Relaxed structures: Al0.5Ga0.5As/In0.1875Al0.0625Ga0.75As0.375P0.625 on GaAs(001)

Each layer is strained to the substrate's lattice, and an alloy is one quasirandom cell.

Bulk In0.1875Al0.0625Ga0.75As0.375P0.625, strained in its (001) plane (1 Al, 6 As, 12 Ga, 3 In and 10 P atoms), relaxed in r2SCAN+rVV10:
32
Lattice="7.9917 0 0 0 7.9917 0 0 0 11.1021" pbc="T T T"
Ga 4.042 0.018 0.729
Ga 4.04 3.982 0.734
Ga 7.958 4.034 0.779
Ga 7.96 7.963 0.772
P 2.014 4.078 2.027
P 2.005 7.918 1.998
P 5.983 3.998 2.131
P 5.998 7.991 2.102
Ga 2.03 6.018 3.407
Ga 5.957 6.013 3.405
In 1.975 1.984 3.47
Ga 6.003 1.978 3.453
P 4.014 6.086 4.73
P 4.101 1.9 4.832
As 7.963 5.989 4.813
P 7.874 1.995 4.915
Ga 7.91 0.016 6.232
In 4.069 4.023 6.187
Al 7.902 3.97 6.239
Ga 4.077 7.96 6.179
As 2.014 7.922 7.519
As 1.911 4.072 7.6
P 5.978 7.988 7.636
P 6.068 3.982 7.724
Ga 5.964 1.975 9.037
Ga 1.989 6.016 9.033
Ga 6.004 6.004 8.972
In 2.04 1.981 9.093
As 4.024 5.996 10.407
As 7.966 6.01 10.425
P 4.108 1.998 10.519
As 7.893 1.992 10.536

A superlattice of the two layers (13 Al, 31 As, 31 Ga, 4 In and 17 P atoms), relaxed in r2SCAN:
96
Lattice="7.9917 0 0 0 7.9917 0 0 0 33.6484" pbc="T T T"
Al 7.98 0.026 0.698
Ga 4.01 4.008 0.683
Ga 7.978 3.981 0.697
Ga 4.015 7.978 0.667
As 2.008 0.008 2.09
As 2.003 3.988 2.097
As 5.989 4.008 2.128
As 5.99 7.98 2.123
Al 2.009 1.996 3.525
Al 5.985 1.996 3.534
Al 2.001 5.996 3.509
Ga 5.992 5.995 3.551
As 0.003 1.997 4.944
As 3.995 1.995 4.96
As 0.013 5.996 4.952
As 3.985 5.998 4.955
Al 0.004 0.001 6.375
Al 0.004 3.996 6.368
Ga 3.996 4 6.379
Al 3.995 7.991 6.385
As 1.997 0.002 7.8
As 5.997 0 7.795
As 1.996 3.995 7.799
As 5.999 3.997 7.795
Al 1.998 1.999 9.22
Ga 5.994 2 9.224
Ga 1.999 5.993 9.224
Ga 5.994 5.993 9.223
As 0.004 1.997 10.642
As 3.993 1.997 10.64
As 0 5.998 10.646
As 3.997 5.996 10.646
Al 0 0.003 12.068
Ga 3.998 0.003 12.07
Ga 0 3.997 12.061
Ga 3.998 3.995 12.061
As 1.995 0.003 13.495
As 5.997 0.011 13.49
As 2 3.996 13.487
As 5.993 3.987 13.482
Al 1.994 2.003 14.915
Al 5.995 2.003 14.926
Al 2.003 5.992 14.907
Ga 5.989 5.991 14.888
As 0.004 2.012 16.342
As 3.989 2.005 16.336
As 4.009 5.991 16.32
As 7.978 5.986 16.304
Ga 4.008 7.987 17.742
Ga 7.978 7.976 17.723
Ga 4.006 4.004 17.757
Ga 7.976 4.019 17.765
P 1.983 7.91 19.018
P 6.006 0.013 19.065
P 5.986 3.984 19.107
P 1.999 4.085 19.062
Ga 2.015 6.02 20.435
Ga 5.968 6.015 20.382
In 1.969 1.981 20.487
Ga 6.004 1.976 20.45
P 4.026 6.086 21.727
P 4.104 1.899 21.839
As 7.948 5.988 21.833
P 7.866 1.996 21.931
In 4.071 4.025 23.205
Ga 4.081 7.957 23.191
Ga 7.904 0.015 23.251
Al 7.896 3.968 23.263
As 2.013 7.92 24.538
As 1.909 4.07 24.628
P 5.976 7.988 24.66
P 6.068 3.981 24.755
Ga 6.006 6.007 26.004
In 2.037 1.974 26.129
Ga 5.967 1.971 26.073
Ga 1.984 6.018 26.067
As 4.026 5.998 27.438
As 7.961 6.019 27.473
P 4.113 1.991 27.554
As 7.89 1.978 27.59
Ga 4.047 0.013 28.875
Ga 4.047 3.981 28.862
Ga 7.952 4.034 28.92
Ga 7.953 7.956 28.96
P 2.022 4.074 30.14
P 2.027 7.911 30.161
P 5.978 4.004 30.28
P 5.974 7.983 30.3
Ga 2.065 5.987 31.545
In 2.002 2.004 31.605
Ga 5.985 2.003 31.628
Ga 5.936 5.988 31.609
As 0.018 5.997 32.94
P 4.087 2.005 33.042
P 7.898 2.002 33.034
P 3.988 5.985 32.969
